Relaxed structures from a DFT study of interstitial Mg in Si (Fd-3m)

They can include metastable forms and reference structures, such as a clean host or a free molecule. Learned potentials proposed many of the starting structures, and made any amorphous part.

A periodic cell (MgSi256), relaxed in r2SCAN:
257
Lattice="-10.8885 10.8885 10.8885 10.8885 -10.8885 10.8885 10.8885 10.8885 -10.8885" pbc="T T T"
Si 9.526 9.528 -9.527
Si 10.885 8.168 -8.166
Si 8.167 10.887 -8.166
Si 9.526 6.806 -6.805
Si 6.805 9.528 -6.805
Si 10.887 5.444 -5.446
Si 5.451 5.452 -5.442
Si 8.167 8.168 -5.445
Si 10.885 10.887 -5.445
Si 4.096 4.097 -4.075
Si 6.81 6.811 -4.081
Si 12.251 6.803 -4.087
Si 9.526 9.528 -4.084
Si 6.801 12.252 -4.087
Si 5.449 2.726 -2.718
Si 16.331 2.723 -2.722
Si 8.168 5.442 -2.724
Si 13.613 5.44 -2.728
Si 2.725 5.451 -2.718
Si 5.441 8.169 -2.724
Si 10.888 8.166 -2.726
Si 8.164 10.889 -2.726
Si 5.439 13.615 -2.728
Si 2.721 16.332 -2.722
Si 6.81 4.086 -1.359
Si 12.256 4.069 -1.375
Si 4.084 6.811 -1.359
Si 9.53 6.803 -1.369
Si 6.802 9.532 -1.369
Si 12.25 9.523 -1.369
Si 4.068 12.257 -1.375
Si 9.522 12.252 -1.369
Si 4.096 1.369 -1.347
Si 1.367 4.098 -1.347
Si -0.001 0.001 0.004
Si 5.451 0.002 0.008
Si 10.887 -0.001 0
Si 16.329 -0.003 0.002
Si 2.725 2.726 0.006
Si 8.168 2.72 -0.002
Si 13.613 2.716 -0.004
Si 5.442 5.444 0
Si 10.882 5.416 -0.029
Si 0 5.452 0.008
Si 2.719 8.169 -0.002
Si 8.157 8.159 -0.019
Si 5.414 10.883 -0.029
Si 2.715 13.615 -0.004
Si 12.326 6.727 1.283
Si 9.526 9.528 1.317
Si 6.726 12.328 1.283
Si 4.083 -1.359 1.363
Si 9.526 -1.361 1.362
Si 14.969 -1.363 1.363
Si 1.362 1.364 1.365
Si 6.81 1.363 1.367
Si 12.251 1.358 1.358
Si 17.698 1.355 1.359
Si -1.36 4.084 1.363
Si 4.084 4.086 1.367
Si 9.53 4.075 1.359
Si 14.984 4.069 1.353
Si 1.362 6.811 1.367
Si 6.804 6.806 1.361
Si -1.362 9.528 1.362
Si 4.074 9.532 1.359
Si 1.356 12.252 1.358
Si -1.364 14.971 1.363
Si 4.068 14.986 1.353
Si 1.354 17.7 1.359
Si 10.97 8.084 2.64
Si 8.082 10.971 2.639
Si 5.443 -2.72 2.722
Si 10.885 -2.722 2.724
Si 16.331 -2.722 2.724
Si 2.721 0 2.724
Si 8.167 0 2.724
Si 13.609 -0.002 2.722
Si -0.001 2.722 2.724
Si 5.441 2.72 2.725
Si 10.888 2.718 2.721
Si 16.339 2.714 2.72
Si -2.722 5.444 2.722
Si 2.719 5.442 2.725
Si 8.157 5.426 2.714
Si 13.638 5.416 2.727
Si -0.002 8.168 2.724
Si 5.424 8.159 2.714
Si -2.723 10.887 2.724
Si 2.717 10.889 2.721
Si -0.003 13.611 2.722
Si 5.414 13.639 2.727
Si -2.724 16.333 2.724
Si 2.713 16.341 2.72
Si 4.081 -4.081 4.081
Si 9.526 -4.082 4.083
Si 14.972 -4.081 4.085
Si 1.359 -1.361 4.083
Si 6.805 -1.361 4.083
Si 12.247 -1.361 4.083
Si -1.362 1.36 4.083
Si 4.081 1.359 4.085
Si 9.526 1.36 4.083
Si 14.972 1.359 4.081
Si -4.083 4.082 4.081
Si 1.358 4.082 4.085
Si 6.802 4.075 4.087
Si 12.25 4.075 4.079
Si -1.362 6.806 4.083
Si 4.074 6.803 4.087
Si 9.526 6.761 4.083
Si -4.084 9.528 4.083
Si 1.359 9.528 4.083
Si 6.759 9.528 4.083
Mg 9.526 9.528 4.083
Si -1.362 12.249 4.083
Si 4.074 12.252 4.079
Si -4.083 14.973 4.085
Si 1.358 14.973 4.081
Si 5.441 -5.442 5.441
Si 10.888 -5.44 5.445
Si 2.721 -2.722 5.442
Si 8.167 -2.722 5.442
Si 13.609 -2.72 5.444
Si 5.443 -0.001 5.444
Si 10.885 0 5.442
Si 16.331 0 5.443
Si -2.724 2.722 5.442
Si 2.713 2.714 5.446
Si 8.164 2.718 5.445
Si 13.611 2.72 5.441
Si -0.003 5.444 5.444
Si 5.414 5.416 5.439
Si -2.723 8.168 5.442
Si 2.717 8.166 5.445
Si -5.441 10.889 5.445
Si -0.002 10.887 5.442
Si -2.722 13.611 5.444
Si 2.719 13.613 5.441
Si 10.895 5.426 5.452
Si 8.083 8.084 5.527
Si 5.424 10.896 5.452
Si 9.53 -6.797 6.807
Si 6.81 -4.085 6.799
Si 12.251 -4.079 6.808
Si 4.083 -1.363 6.803
Si 9.526 -1.361 6.804
Si 14.969 -1.359 6.803
Si 1.354 1.355 6.807
Si 6.801 1.358 6.808
Si 12.242 1.363 6.799
Si -1.364 4.084 6.803
Si 4.068 4.069 6.813
Si 9.522 4.075 6.807
Si 14.968 4.086 6.8
Si -4.086 6.811 6.799
Si 1.356 6.803 6.808
Si 12.248 6.806 6.805
Si -6.799 9.532 6.807
Si -1.362 9.528 6.804
Si 4.074 9.523 6.807
Si 9.526 9.528 6.85
Si 1.362 12.244 6.8
Si 6.804 12.25 6.805
Si -4.081 12.252 6.808
Si -1.36 14.971 6.803
Si 4.084 14.97 6.8
Si 6.726 6.727 6.883
Si 10.882 -8.138 8.195
Si 8.168 -5.442 8.168
Si 5.451 -2.724 8.158
Si 10.887 -2.72 8.166
Si 2.723 -0.003 8.164
Si 8.165 -0.002 8.166
Si 13.601 0.002 8.158
Si -0.004 2.724 8.164
Si 5.439 2.716 8.17
Si 10.884 2.72 8.168
Si 2.715 5.44 8.17
Si 8.171 5.416 8.195
Si -2.725 5.452 8.158
Si -5.444 8.169 8.168
Si -0.003 8.166 8.166
Si 5.415 8.172 8.195
Si 10.895 8.159 8.185
Si -8.139 10.883 8.195
Si -2.722 10.889 8.166
Si 2.719 10.886 8.168
Si 8.157 10.896 8.185
Si 0.001 13.603 8.158
Si 9.53 -9.525 9.535
Si 6.81 -6.807 9.525
Si 4.096 -4.091 9.513
Si 9.528 -4.081 9.529
Si 6.806 -1.363 9.526
Si 12.246 -1.359 9.526
Si 4.08 1.356 9.53
Si 9.524 1.359 9.528
Si -4.092 4.097 9.513
Si 1.354 4.081 9.53
Si 6.796 4.069 9.542
Si 12.243 4.086 9.525
Si -6.809 6.811 9.525
Si -1.364 6.807 9.526
Si 4.068 6.798 9.542
Si 9.522 6.803 9.535
Si -9.526 9.532 9.535
Si -4.083 9.53 9.529
Si 1.358 9.525 9.529
Si 6.802 9.523 9.535
Si -1.36 12.248 9.526
Si 4.084 12.244 9.525
Si 8.168 -8.164 10.89
Si 5.449 -5.448 10.884
Si 2.749 -2.717 10.86
Si 8.167 -2.722 10.888
Si 0.006 0.008 10.87
Si 5.445 -0.003 10.886
Si 10.885 0 10.888
Si 2.721 2.723 10.888
Si 8.163 2.714 10.896
Si -2.718 2.751 10.86
Si -0.004 5.446 10.886
Si 5.439 5.44 10.895
Si 10.885 5.442 10.89
Si -5.449 5.451 10.884
Si -8.166 8.169 10.89
Si -2.723 8.168 10.888
Si 2.713 8.165 10.896
Si 8.164 8.166 10.893
Si 6.807 -4.086 12.247
Si 4.09 -1.365 12.247
Si 1.36 1.361 12.25
Si -1.367 4.091 12.247
Si -4.087 6.809 12.247
Si 6.802 1.355 12.255
Si 4.08 4.081 12.255
Si 1.354 6.803 12.255
Si 6.801 6.803 12.253
Si 5.447 -2.723 13.61
Si 2.74 0.008 13.603
Si 0.006 2.741 13.603
Si 5.445 2.724 13.613
Si -2.724 5.449 13.61
Si 2.723 5.446 13.613
Si 4.09 -4.085 14.967
Si 1.404 -1.361 14.972
Si -1.362 1.406 14.972
Si 4.09 1.363 14.976
Si -4.087 4.091 14.967
Si 1.362 4.091 14.976
Si 5.445 -5.446 16.33
Si 2.74 -2.73 16.34
Si -2.731 2.741 16.34
Si 2.749 2.751 16.327
Si 0.081 0.083 16.415
Si 1.438 1.44 17.772
